Relaxed point defects in Lu2Hf2O7 (C2/m)

Each is one defect in a periodic cell, named by the atoms that it adds and removes. Nearby atoms may have rearranged, and its site needn't be the most stable one. Unless it was free, the lattice is the bulk crystal's, which may come from another functional.

One interstitial Al atom (AlHf12Lu12O42, atomic moments summing to 0.4 μB), loosely relaxed in r2SCAN:
67
Lattice="-0.9714 9.2981 5.4227 -0.9714 -9.2981 5.4227 10.2072 4.649 0.0171" pbc="T T T"
O 1.385 1.558 0.994
O 4.809 3.016 0.963
O 3.546 0.01 1.447
O 6.909 4.696 1.457
Hf 4.734 4.638 2.106
Hf 1.353 -0.023 2.166
O 2.85 4.593 2.516
O -0.476 0.036 2.741
O 6.317 0.134 2.79
Hf 1.082 -4.697 3.212
Hf 7.868 4.699 3.242
Hf 4.452 0.077 3.271
Hf 1.077 4.634 3.28
O 5.697 4.643 3.898
O 9.119 -0.036 3.963
O 2.279 0.066 3.97
O 9.074 9.302 3.96
O 7.774 -2.918 4.173
O 1.032 -6.338 4.287
O 1.07 -3.072 4.302
O 4.364 1.745 4.318
O 0.99 2.97 4.306
O 7.873 3.052 4.322
O 1.017 6.309 4.309
O 7.811 6.314 4.335
O 4.38 7.453 4.296
O 4.438 -1.521 4.391
Lu 5.862 2.903 5.336
Lu 2.401 -7.561 5.398
Lu 5.802 -2.871 5.357
Lu 2.401 -1.758 5.372
Lu 9.208 -1.828 5.379
Lu 9.226 1.726 5.378
Lu -0.976 6.473 5.442
Lu 9.216 7.536 5.428
Lu 2.437 1.854 5.486
Lu 5.82 6.342 5.473
Lu 2.426 7.43 5.522
Lu 5.932 12.245 5.5
O 7.163 1.454 6.327
O 0.364 -1.635 6.441
O 7.191 10.814 6.427
O 3.785 -2.998 6.491
O 0.367 1.609 6.524
O 7.178 7.644 6.509
O 7.224 -1.744 6.553
O 3.888 6.443 6.744
O 0.483 7.55 6.651
O 5.938 4.597 6.838
O -0.879 -4.692 6.888
O 2.489 -0.066 6.864
O -0.861 4.635 6.866
O 4.098 2.549 6.969
Hf 7.246 -0.076 7.547
Hf 3.784 4.628 7.475
Hf 0.309 -0.041 7.569
Hf 7.17 9.25 7.596
O 5.245 0.058 7.969
O 1.936 4.475 7.998
O 8.674 4.501 8.125
Al 5.108 1.884 8.298
Hf 3.361 -0.245 8.649
Hf 6.846 4.567 8.794
O 1.344 -0.044 9.378
O 4.652 4.686 9.356
O 3.701 1.496 9.584
O 7.138 3.611 10.48

One interstitial Al atom (AlHf12Lu12O42, charge +2, atomic moments summing to 0.5 μB), loosely relaxed in r2SCAN:
67
Lattice="-0.9714 9.2981 5.4227 -0.9714 -9.2981 5.4227 10.2072 4.649 0.0171" pbc="T T T"
Lu 6.813 2.968 0.098
O 4.784 3.05 0.973
O 1.353 1.671 1.085
O 3.512 0.042 1.5
O 6.929 4.694 1.504
Hf 4.755 4.678 2.129
Hf 1.342 0.031 2.191
O 2.871 4.613 2.538
O 6.317 0.303 2.721
O -0.477 0.003 2.803
Hf 4.472 0.128 3.29
Hf 1.092 4.643 3.262
Hf 7.872 4.665 3.309
O 9.144 0.04 3.915
O 5.694 4.683 3.936
O 2.285 0.083 4.014
O 9.123 9.257 3.953
O 7.824 -2.909 4.174
O 1.036 -6.283 4.268
O 1.137 -3.04 4.28
O 4.375 7.514 4.332
O 4.499 -1.488 4.388
O 4.338 1.784 4.367
O 1.094 3.065 4.429
O 1.09 6.255 4.353
O 7.839 6.296 4.378
O 7.867 3.029 4.459
Lu -0.826 -2.867 5.328
Lu 9.226 -1.77 5.322
Lu 5.835 2.957 5.344
Lu 5.837 -2.866 5.384
Lu 2.461 -1.727 5.406
Lu 9.232 11.11 5.353
Lu 2.324 -7.496 5.479
Lu 2.429 1.788 5.533
Lu 5.836 6.429 5.481
Lu 2.422 7.506 5.532
Lu 9.23 7.544 5.459
O 3.834 -2.979 6.495
O 7.284 -1.746 6.509
O 0.431 -1.608 6.492
O 0.373 7.708 6.496
O 7.171 7.811 6.464
O 7.322 11.099 6.519
O 0.327 1.571 6.568
O 3.853 6.393 6.688
O -0.921 -4.56 6.839
O 6.776 1.627 6.813
O -0.84 4.727 6.808
O 2.543 -0.037 6.93
O 6.021 4.684 6.892
O 4.209 2.652 7.002
Hf 7.293 -0.144 7.576
Hf 3.823 4.649 7.576
Hf 7.187 9.424 7.564
Hf 0.356 -0.038 7.658
O 1.927 4.418 7.84
Al 5.348 1.82 8.145
O 5.354 -0.021 8.151
O -1.394 -0.257 8.49
Hf 0.14 4.634 8.581
Hf 3.421 -0.163 8.717
Hf 6.905 4.64 8.72
O 6.491 2.644 9.288
O 1.429 0.073 9.446
O 4.706 4.689 9.396
O 3.918 1.619 9.486

One interstitial Al atom (AlHf30Lu30O105, charge +3), relaxed in r2SCAN:
166
Lattice="-12.6382 0 -5.4455 8.7477 0 -10.834 4.3738 -13.9471 -5.417" pbc="T T T"
O -0.016 -13.923 -19.004
Hf -1.848 -13.927 -18.414
Hf 1.551 -9.295 -18.439
O 9.55 -13.889 -17.689
O -0.63 -9.288 -17.734
O 4.997 -12.382 -17.366
O 1.53 -10.927 -17.366
O 1.517 -7.656 -17.361
O -1.871 -6.276 -17.378
O -1.891 -12.314 -17.331
Lu 2.921 -12.179 -16.297
Lu 6.308 -11.072 -16.258
Lu -0.49 -11.049 -16.276
Lu -0.49 -7.534 -16.274
Lu -3.883 -6.436 -16.271
Lu 2.904 -6.441 -16.275
Lu -3.899 -12.182 -16.247
Lu 9.707 -12.135 -16.222
O -2.574 -1.587 -15.298
O 0.909 -12.314 -15.219
O -2.508 -10.928 -15.182
O 4.294 -10.922 -15.211
O 11.1 -10.891 -15.183
O -2.503 -7.657 -15.186
O 4.303 -7.657 -15.17
O 0.892 -6.28 -15.166
O 0.883 -3.09 -15.19
O 7.685 -12.319 -15.137
O -3.735 -4.589 -14.874
O 9.836 -13.927 -14.776
O -0.352 -9.288 -14.816
O 6.448 -9.304 -14.806
O 3.067 -4.706 -14.779
Hf 0.869 -13.925 -14.133
Hf -2.532 -9.296 -14.108
Hf 4.276 -9.305 -14.099
Hf 11.078 -9.265 -14.09
Hf 0.857 -4.676 -14.069
Hf -2.543 0.001 -14.133
O -0.964 -13.938 -13.552
O -4.382 -9.3 -13.571
O 9.227 -9.284 -13.556
O 2.431 -9.293 -13.544
O -0.956 -4.652 -13.47
O 5.831 -4.586 -13.539
Hf -6.22 -9.322 -13.005
Hf 0.579 -9.27 -13.014
Hf 7.383 -9.306 -12.998
Hf 3.903 -4.795 -12.979
Hf -2.837 -4.646 -13.026
Hf 0.577 -0.047 -13.043
O 6.964 -1.903 -12.365
O 1.819 -13.925 -12.323
O -1.595 -9.287 -12.307
O 5.213 -9.306 -12.292
O 8.597 -4.704 -12.323
O -5.013 -4.642 -12.349
O 1.916 -4.58 -12.263
O 4.375 -2.968 -12.257
O -1.584 -0.013 -12.333
O -2.856 -12.307 -11.958
O 3.973 -12.323 -11.958
O -6.259 -10.971 -11.954
O 0.517 -1.674 -11.96
O 0.553 -10.897 -11.922
O 7.368 -10.924 -11.888
O -6.243 -7.691 -11.921
O 7.357 -7.659 -11.925
O 0.557 -7.628 -11.934
O 3.943 -6.392 -11.919
O -2.862 -6.267 -11.941
O -2.859 -3.022 -11.944
O -6.238 -1.62 -11.931
Lu -4.864 -12.195 -10.857
Lu 1.95 -12.132 -10.876
Lu -1.47 -11.064 -10.871
Lu -8.246 -7.529 -10.854
Lu -1.479 -7.529 -10.859
Lu -4.863 -6.422 -10.855
Lu -4.861 -2.886 -10.853
Lu 8.75 -2.909 -10.905
Lu -1.495 -1.752 -10.863
Lu -8.26 -11.068 -10.84
Lu 5.349 -11.073 -10.84
Lu 5.371 -7.571 -10.793
Lu 1.926 -6.456 -10.774
Lu 1.816 -2.87 -10.786
Lu -8.229 -1.752 -10.846
Lu 5.304 -1.704 -10.728
O -0.101 -12.391 -9.806
O -3.48 -10.951 -9.772
O -3.478 -7.675 -9.778
O -6.868 -6.26 -9.775
O 6.728 -6.216 -9.769
O -6.864 -3.017 -9.763
O 6.807 -2.907 -9.802
O -3.483 -1.62 -9.778
O 3.306 -1.639 -9.848
O 6.659 -12.382 -9.731
O -6.863 -12.296 -9.746
O 3.343 -10.951 -9.742
O 3.333 -7.654 -9.695
O -0.111 -6.265 -9.739
O -0.092 -2.997 -9.733
O 2.108 -13.887 -9.41
O -8.133 -9.286 -9.406
O -1.326 -9.311 -9.407
O 5.484 -9.311 -9.367
O -4.713 -4.641 -9.361
O 2.052 -4.643 -9.388
O -8.145 -0.013 -9.378
O -1.313 0.001 -9.39
Hf -3.508 -9.311 -8.705
Hf 3.309 -9.314 -8.655
Hf -6.89 -4.643 -8.685
Hf -0.127 -4.646 -8.653
Hf 6.726 -4.573 -8.714
Hf 3.297 -0.013 -8.673
Hf -0.102 -13.936 -8.629
O 4.852 -4.484 -8.266
O -8.771 -4.641 -8.24
O -5.344 -9.285 -8.133
O 1.454 -9.335 -8.138
O 1.456 -0.129 -8.127
O -1.937 -4.518 -8.003
Hf 3.012 -13.942 -7.635
Hf -0.399 -9.321 -7.611
Hf -10.585 -4.671 -7.643
Hf -3.812 -4.582 -7.552
Hf 3.043 -4.647 -7.621
Hf -7.182 -0.004 -7.579
Hf -0.387 -0.014 -7.591
O -2.57 -9.313 -6.897
O 4.234 -9.315 -6.858
O 0.867 -4.646 -6.887
O -9.349 -0.041 -6.885
O 4.227 -0.003 -6.875
O -5.991 -4.593 -6.838
O -0.417 -7.666 -6.563
O 3.012 -12.4 -6.454
O -0.434 -10.962 -6.529
O 3.029 -6.268 -6.538
O -3.823 -6.227 -6.5
O -10.61 -3.085 -6.523
O 3.01 -3.002 -6.534
O -3.888 -2.918 -6.461
O -7.15 -1.59 -6.412
O -0.401 -1.648 -6.421
Lu -2.458 -7.571 -5.472
Lu 0.985 -6.453 -5.497
Lu 1.105 -2.869 -5.494
Lu -2.397 -1.701 -5.538
Lu -5.837 -2.914 -5.362
Lu -9.236 -1.787 -5.44
O -1.035 -6.375 -4.36
O 2.355 -7.62 -4.333
O 2.393 -1.668 -4.314
O 0.995 -4.569 -4.006
O -1.482 -2.966 -4.004
O -9.121 -0.039 -3.994
O -4.063 -1.901 -3.9
Hf -0.993 -4.787 -3.288
Hf 2.333 -0.047 -3.221
O -6.341 -0.25 -2.893
Al -2.922 -2.76 -2.717
O 0.505 -0.264 -2.528

One interstitial Zn atom (Hf12Lu12O42Zn), loosely relaxed in r2SCAN:
67
Lattice="-0.9714 9.2981 5.4227 -0.9714 -9.2981 5.4227 10.2072 4.649 0.0171" pbc="T T T"
O 1.404 1.586 1.015
O 4.798 3.058 1.042
O 3.569 0.017 1.446
O 6.926 4.699 1.494
Hf 1.38 -0.01 2.155
Hf 4.77 4.677 2.157
O 6.338 0.059 2.74
O 2.918 4.684 2.707
O -0.443 0.037 2.762
Hf 1.114 -4.648 3.231
Hf 4.486 0.07 3.26
Hf 1.073 4.703 3.259
Hf 7.903 4.72 3.262
O 9.092 9.348 3.949
O 2.308 0.047 3.957
O 9.146 0.008 3.963
O 5.715 4.679 3.959
O 7.819 -2.865 4.19
O 1.069 -6.293 4.298
O 1.082 -3.023 4.321
O 4.428 1.736 4.286
O 1.031 6.343 4.321
O 7.845 6.362 4.311
O 4.44 7.601 4.332
O 4.468 -1.528 4.388
O 1.067 3.093 4.372
O 7.899 3.092 4.361
Lu 2.455 -7.529 5.398
Lu -0.946 -6.438 5.366
Lu -0.952 -2.893 5.37
Lu 5.829 -2.835 5.421
Lu 2.437 -1.745 5.407
Lu 2.422 1.785 5.423
Lu -0.965 2.923 5.41
Lu 5.879 2.924 5.373
Lu 5.856 6.405 5.452
Lu -0.96 6.495 5.454
Lu 2.438 7.513 5.459
Lu 5.889 12.25 5.484
O 7.177 1.434 6.306
O 7.196 10.845 6.433
O 3.812 -2.981 6.513
O 0.416 -1.648 6.489
O 0.373 1.606 6.479
O 3.809 6.257 6.524
O 7.24 7.667 6.51
O 7.306 -1.768 6.584
O 3.873 2.938 6.564
O 0.499 7.578 6.63
O -0.834 -4.662 6.868
O 2.533 -0.001 6.87
O -0.816 4.668 6.869
O 5.984 4.696 6.863
Hf 7.251 -0.09 7.543
Hf 0.347 -0.022 7.57
Hf 3.859 4.632 7.611
Hf 7.207 9.276 7.594
O 5.299 0.003 7.99
O 8.709 4.529 8.122
O 1.994 4.577 8.12
Zn 5.471 2.07 8.261
Hf 3.434 -0.09 8.68
Hf 6.89 4.646 8.784
O 1.331 -0.014 9.368
O 4.699 4.767 9.45
O 3.55 1.557 9.746
O 7.121 3.578 10.416

One interstitial Zn atom (Hf12Lu12O42Zn, charge -2), loosely relaxed in r2SCAN:
67
Lattice="-0.9714 9.2981 5.4227 -0.9714 -9.2981 5.4227 10.2072 4.649 0.0171" pbc="T T T"
O 4.79 2.999 1.032
O 1.41 1.667 1.139
O 3.51 -0.013 1.496
O 6.934 4.602 1.484
Hf 1.334 0.006 2.182
Hf 4.788 4.588 2.167
Hf 8.141 0.361 2.252
O 6.268 0.081 2.695
O 2.932 4.5 2.738
O 9.697 4.724 2.766
Hf 1.061 -4.629 3.264
Hf 4.448 -0.011 3.301
Hf 7.891 4.328 3.324
Hf 1.069 4.567 3.262
O 8.032 2.329 3.464
O 9.152 -0.072 3.995
O 2.254 -0.028 3.997
O 5.727 4.501 3.959
O 9.093 9.294 3.958
O 1.093 -6.278 4.345
O 4.444 7.611 4.31
O 7.889 -3.06 4.376
O 1.03 -3 4.36
O 4.468 -1.617 4.418
O 4.36 1.619 4.381
O 0.97 2.956 4.381
O 1.126 6.16 4.385
O 7.856 6.11 4.535
Lu 9.161 1.851 5.343
Lu 9.229 11.17 5.252
Lu 2.43 -7.563 5.414
Lu -0.948 -6.411 5.416
Lu 2.401 7.543 5.425
Lu 5.859 -2.913 5.478
Lu 2.396 -1.774 5.494
Lu 2.358 1.749 5.504
Lu 5.711 2.884 5.484
Lu 5.862 6.536 5.515
Lu 9.175 7.559 5.576
Zn 8.181 4.576 6.04
O 7.26 11.002 6.249
O 7.143 1.513 6.304
O 7.253 -1.653 6.542
O 3.77 3.068 6.541
O 0.379 7.682 6.509
O 7.116 7.981 6.479
O 3.799 -3.044 6.552
O 3.828 6.379 6.58
O 0.421 -1.682 6.652
O 0.427 1.712 6.714
O -0.846 -4.626 6.884
O 2.53 -0.012 6.883
O 5.959 4.7 6.893
O -0.838 4.777 6.895
Hf 7.192 0.002 7.562
Hf 3.817 4.723 7.628
Hf 0.17 -0.027 7.709
O 5.326 -0.058 8.069
O 1.959 4.726 8.162
Hf 3.47 -0.036 8.66
Hf 7.17 4.653 8.662
O -1.177 -0.364 9.161
O 1.399 -0.012 9.408
O 6.738 2.881 9.417
O 4.713 4.722 9.415
O 3.477 1.625 9.697
Lu 4.85 2.917 10.714

One interstitial Zn atom (Hf12Lu12O42Zn, charge -4), loosely relaxed in r2SCAN:
67
Lattice="-0.9714 9.2981 5.4227 -0.9714 -9.2981 5.4227 10.2072 4.649 0.0171" pbc="T T T"
Lu 3.364 1.997 0.296
O 1.195 1.477 1.001
O 5.095 2.837 1.356
O 7.137 4.649 1.397
O 3.482 0.142 1.513
O 2.683 3.842 1.597
Hf 1.367 -0.065 2.189
Hf 4.47 4.524 2.235
O -0.457 -0.216 2.841
O 6.399 -0.045 2.81
Hf 1.397 4.442 3.143
Hf 4.515 -0.184 3.249
Hf 1.102 -4.66 3.276
Hf 7.851 4.562 3.257
O 5.755 4.563 3.913
O 2.329 -0.069 3.981
O 9.13 0.041 3.958
O 0.881 2.743 4.029
O 9.013 9.251 4.033
O 1.009 -6.32 4.298
O 7.857 -2.948 4.344
O 1.051 6.115 4.287
O 7.86 6.231 4.315
O 1.099 -3.056 4.423
O 4.535 1.454 4.398
O 7.83 2.928 4.351
O 4.481 -1.554 4.643
Zn 3.412 4.878 4.706
O 4.643 8.104 4.742
Lu 5.849 6.433 5.339
Lu -0.97 -6.369 5.439
Lu 2.543 1.974 5.366
Lu -0.935 2.856 5.358
Lu -0.868 6.369 5.352
Lu 5.876 12.225 5.429
Lu -0.953 -2.87 5.459
Lu 5.857 -2.926 5.478
Lu 2.458 -1.734 5.54
Lu 5.781 2.853 5.474
Lu 2.574 7.462 5.488
O 7.23 10.859 6.418
O 3.767 -3.181 6.545
O 0.367 -1.508 6.488
O 0.53 1.761 6.528
O 0.484 7.602 6.523
O 7.283 7.625 6.522
O 7.207 -1.604 6.558
O 7.24 1.709 6.612
O 4.008 2.835 6.826
O -0.868 -4.608 6.888
O -0.789 4.646 6.88
O 5.982 4.776 6.859
O 2.58 0.009 6.964
O 3.69 6.868 7.314
Hf 3.77 4.82 7.469
Hf 7.206 0.034 7.648
Hf 0.442 0.11 7.608
Hf 7.228 9.275 7.564
O 8.753 4.812 8.08
O 5.34 0.08 8.201
O 1.974 4.587 8.166
Hf 6.899 4.721 8.674
Hf 3.479 0.203 8.801
O 1.336 -0.033 9.407
O 4.78 4.694 9.358
O 3.339 1.858 9.801
O 7 3.087 9.764

One interstitial Zn atom (Hf12Lu12O42Zn, charge -3, atomic moments summing to 0.5 μB), loosely relaxed in r2SCAN:
67
Lattice="-0.9714 9.2981 5.4227 -0.9714 -9.2981 5.4227 10.2072 4.649 0.0171" pbc="T T T"
O 4.811 2.976 1.042
O 1.45 1.685 1.132
O 3.525 -0.014 1.483
O 6.92 4.606 1.468
Hf 1.331 0.012 2.144
Hf 4.801 4.578 2.166
Hf 8.132 0.327 2.255
O 9.651 4.74 2.504
O 6.259 0.05 2.693
O 2.949 4.471 2.775
Hf 1.066 -4.619 3.26
Hf 4.438 0.009 3.307
Hf 7.93 4.339 3.322
Hf 1.07 4.56 3.253
O 8.045 2.321 3.432
O 9.098 9.282 3.945
O 9.159 -0.079 3.992
O 2.244 -0.002 3.971
O 5.734 4.491 3.958
O 1.019 -2.969 4.336
O 7.811 -2.97 4.277
O 4.501 7.621 4.291
O 1.14 -6.213 4.401
O 4.449 -1.59 4.433
O 4.403 1.63 4.405
O 0.96 2.938 4.368
O 1.112 6.167 4.366
O 7.831 6.159 4.44
Lu 9.182 1.887 5.341
Lu 9.229 11.099 5.302
Lu 2.45 -7.57 5.399
Lu -0.94 -6.443 5.382
Lu 2.418 7.55 5.392
Lu 5.842 -2.911 5.456
Lu 2.364 -1.758 5.505
Lu 2.389 1.793 5.501
Lu 5.77 2.923 5.528
Lu 5.898 6.505 5.497
Lu -0.996 2.822 5.593
Zn 8.382 4.573 5.941
O 7.223 10.923 6.201
O 7.167 1.48 6.292
O 3.766 -3.054 6.544
O 7.268 -1.689 6.528
O 3.782 3.098 6.542
O 3.825 6.399 6.547
O 0.402 7.688 6.457
O 7.148 7.925 6.515
O 0.466 -1.723 6.741
O -0.826 -4.667 6.873
O 2.533 0.023 6.866
O 0.586 1.929 6.878
O 5.89 4.748 6.94
O -0.847 4.769 6.892
Hf 7.218 -0.034 7.542
Hf 0.234 0.083 7.635
Hf 3.812 4.757 7.622
O 5.341 -0.027 8.023
O 1.939 4.819 8.12
Hf 7.227 4.732 8.598
Hf 3.491 -0.023 8.65
O -1.1 0.075 9.121
O 1.454 -0.016 9.394
O 4.635 4.718 9.439
O 6.874 3.009 9.491
O 3.513 1.64 9.684
Lu 4.872 2.94 10.721

One interstitial Zn atom (Hf12Lu12O42Zn, charge -1, atomic moments summing to 0.6 μB), loosely relaxed in r2SCAN:
67
Lattice="-0.9714 9.2981 5.4227 -0.9714 -9.2981 5.4227 10.2072 4.649 0.0171" pbc="T T T"
O 4.787 3.019 1.048
O 1.389 1.656 1.12
O 3.51 -0.011 1.475
O 6.935 4.633 1.471
Hf 1.34 -0.001 2.168
Hf 8.132 0.181 2.199
Hf 4.771 4.621 2.165
O 6.272 0.014 2.689
O 2.927 4.537 2.739
O 9.693 4.632 2.731
Hf 1.066 4.594 3.248
Hf 1.071 -4.619 3.26
Hf 4.441 -0.025 3.278
Hf 7.858 4.419 3.279
O 7.743 2.527 3.819
O 2.252 -0.02 3.986
O 9.127 -0.024 3.969
O 5.715 4.603 3.977
O 9.088 9.286 3.957
O 1.014 -2.979 4.337
O 7.873 -3.041 4.331
O 4.435 7.613 4.297
O 1.076 -6.252 4.353
O 4.444 -1.639 4.38
O 4.381 1.601 4.361
O 0.992 2.974 4.364
O 1.093 6.182 4.379
O 7.884 6.104 4.517
Lu 9.235 11.129 5.334
Lu 2.427 -7.546 5.417
Lu -0.957 -6.413 5.397
Lu 5.853 -2.898 5.434
Lu 9.186 1.84 5.4
Lu 5.769 2.851 5.403
Lu 2.408 7.534 5.418
Lu 5.832 12.201 5.352
Lu 2.397 -1.773 5.479
Lu 2.378 1.746 5.482
Lu -0.982 2.922 5.497
Lu 5.815 6.475 5.458
Zn 8.254 4.699 6.062
O 7.184 1.611 6.434
O 7.137 7.891 6.431
O 7.264 11.027 6.437
O 3.8 -3.041 6.523
O 7.24 -1.632 6.505
O 3.801 3.045 6.501
O 3.824 6.329 6.55
O 0.401 7.664 6.512
O 0.457 -1.737 6.68
O 0.403 1.674 6.663
O -0.844 -4.627 6.863
O 2.516 -0.008 6.891
O -0.826 4.718 6.875
O 5.977 4.665 6.88
Hf 7.19 0.007 7.568
Hf 3.825 4.676 7.61
Hf 0.238 -0.052 7.696
O 5.328 -0.064 8.066
O 1.973 4.685 8.175
Hf 3.478 -0.025 8.666
Hf 7.114 4.626 8.679
O -1.19 -0.271 9.068
O 1.405 -0.002 9.409
O 4.754 4.681 9.398
O 6.774 2.895 9.561
O 3.499 1.615 9.737

One interstitial Zn atom (Hf30Lu30O105Zn, charge +2), relaxed in r2SCAN:
166
Lattice="-12.6382 0 -5.4455 8.7477 0 -10.834 4.3738 -13.9471 -5.417" pbc="T T T"
O -0.01 -13.941 -18.979
Hf -1.848 -13.941 -18.406
Hf 1.553 -9.297 -18.429
O 9.556 -13.922 -17.69
O -0.625 -9.293 -17.722
O 4.979 -12.37 -17.351
O 1.529 -10.931 -17.359
O 1.526 -7.66 -17.354
O -1.873 -6.285 -17.354
O -1.883 -12.323 -17.325
Lu 2.92 -12.185 -16.29
Lu -0.49 -11.057 -16.267
Lu 6.31 -11.074 -16.251
Lu -0.489 -7.54 -16.263
Lu -3.891 -6.432 -16.263
Lu 2.912 -6.431 -16.266
Lu -3.898 -12.188 -16.241
Lu 9.711 -12.147 -16.227
O -2.568 -1.6 -15.272
O 0.906 -12.316 -15.206
O -2.508 -10.933 -15.174
O 4.29 -10.929 -15.195
O 11.101 -10.908 -15.165
O -2.507 -7.664 -15.178
O 4.302 -7.67 -15.176
O 0.902 -6.296 -15.167
O 0.892 -3.075 -15.184
O 7.711 -12.292 -15.139
O -3.755 -4.603 -14.855
O 9.845 -13.926 -14.769
O -0.354 -9.295 -14.807
O 6.447 -9.309 -14.797
O 3.064 -4.689 -14.775
Hf 0.871 -13.937 -14.13
Hf 7.676 -13.922 -14.064
Hf -2.533 -9.3 -14.101
Hf 4.276 -9.307 -14.094
Hf 11.079 -9.28 -14.078
Hf 0.858 -4.682 -14.081
Hf -2.54 -0.009 -14.121
O -0.966 -13.941 -13.555
O -4.382 -9.3 -13.563
O 5.832 -13.931 -13.539
O 2.431 -9.288 -13.539
O 9.229 -9.29 -13.543
O -0.978 -4.663 -13.534
O 5.834 -4.573 -13.526
Hf 3.988 -13.926 -13.021
Hf -6.222 -9.316 -13.001
Hf 0.58 -9.28 -13.006
Hf 7.383 -9.308 -12.99
Hf -2.838 -4.65 -13.024
Hf 3.918 -4.745 -12.96
Hf 0.574 -0.039 -13.028
O 1.815 -13.928 -12.32
O -1.596 -9.294 -12.3
O 5.212 -9.309 -12.287
O 1.855 -4.659 -12.278
O 8.599 -4.692 -12.305
O -5.009 -4.647 -12.331
O -1.578 -0.023 -12.323
O 7.112 -1.831 -12.225
O -2.851 -12.309 -11.952
O 4.068 -3.024 -11.981
O 0.562 -1.67 -11.952
O 3.95 -12.297 -11.946
O -6.251 -10.957 -11.936
O 0.559 -10.908 -11.918
O 7.369 -10.929 -11.886
O -6.245 -7.684 -11.922
O 7.357 -7.667 -11.913
O 0.552 -7.649 -11.918
O 3.959 -6.359 -11.91
O -2.857 -6.272 -11.934
O -2.846 -3.029 -11.937
O -6.252 -1.636 -11.926
Lu -4.862 -12.201 -10.852
Lu 1.949 -12.149 -10.861
Lu -1.467 -11.065 -10.862
Lu 8.732 -2.903 -10.888
Lu -1.461 -1.774 -10.856
Lu -8.259 -11.065 -10.834
Lu 5.347 -11.074 -10.832
Lu 5.363 -7.566 -10.796
Lu -8.253 -7.531 -10.85
Lu -1.473 -7.529 -10.848
Lu -4.863 -6.423 -10.85
Lu 1.927 -6.45 -10.786
Lu -4.862 -2.888 -10.849
Lu 1.925 -2.888 -10.829
Lu -8.262 -1.774 -10.843
Lu 5.284 -1.726 -10.719
O -0.083 -12.37 -9.794
O -6.872 -12.312 -9.75
O -3.477 -10.954 -9.764
O -3.48 -7.678 -9.77
O -6.875 -6.265 -9.768
O 6.722 -6.237 -9.752
O -6.875 -3.021 -9.755
O -0.052 -3.007 -9.759
O 6.766 -2.939 -9.771
O -3.475 -1.628 -9.78
O 3.3 -1.614 -9.756
O 6.679 -12.371 -9.733
O 3.341 -10.968 -9.718
O 3.328 -7.679 -9.717
O -0.104 -6.267 -9.737
O 2.111 -13.929 -9.401
O -8.13 -9.293 -9.396
O -1.326 -9.311 -9.398
O 5.482 -9.316 -9.362
O -4.716 -4.647 -9.367
O 2.071 -4.649 -9.377
O -8.148 -0.024 -9.374
O -1.317 -0.001 -9.399
Hf -3.506 -9.315 -8.697
Hf 3.308 -9.32 -8.651
Hf -6.888 -4.647 -8.674
Hf -0.107 -4.633 -8.666
Hf 6.709 -4.597 -8.688
Hf -0.104 -13.934 -8.641
O -8.749 -4.643 -8.161
O 4.849 -4.538 -8.186
O -5.345 -9.297 -8.134
O 1.455 -9.332 -8.125
O -1.935 -4.514 -8.054
Hf 3.019 -13.923 -7.612
Hf -0.398 -9.32 -7.6
Hf -10.583 -4.675 -7.612
Hf -3.798 -4.598 -7.564
Hf 3.019 -4.639 -7.583
Hf -7.183 -0.009 -7.576
O -2.572 -9.317 -6.89
O 4.237 -9.312 -6.853
O 0.839 -4.651 -6.869
O -9.349 -0.04 -6.879
O 4.232 -0.004 -6.852
O -5.972 -4.607 -6.842
O 2.995 -12.357 -6.464
O -0.431 -10.965 -6.531
O -0.417 -7.677 -6.536
O 3.009 -6.275 -6.515
O -3.805 -6.236 -6.499
O -10.627 -3.064 -6.519
O 2.965 -3.015 -6.485
O -3.865 -2.937 -6.486
O -0.388 -1.62 -6.488
O -7.153 -1.592 -6.416
Lu -2.378 -1.725 -5.551
Lu -2.451 -7.57 -5.457
Lu 0.987 -6.454 -5.465
Lu -5.821 -2.907 -5.361
Lu 0.992 -2.891 -5.42
Lu -9.237 -1.793 -5.432
O 2.361 -7.646 -4.326
O -1.044 -6.374 -4.333
O 2.349 -1.668 -4.301
O -1.192 -3.024 -4.239
O 1.048 -4.654 -3.97
O -4.192 -1.842 -4.023
O -9.12 -0.04 -3.985
Hf -1.004 -4.765 -3.28
Hf 2.339 -0.039 -3.222
O -6.343 -0.161 -2.864
Zn -2.871 -2.615 -2.743
O 0.512 -0.16 -2.542
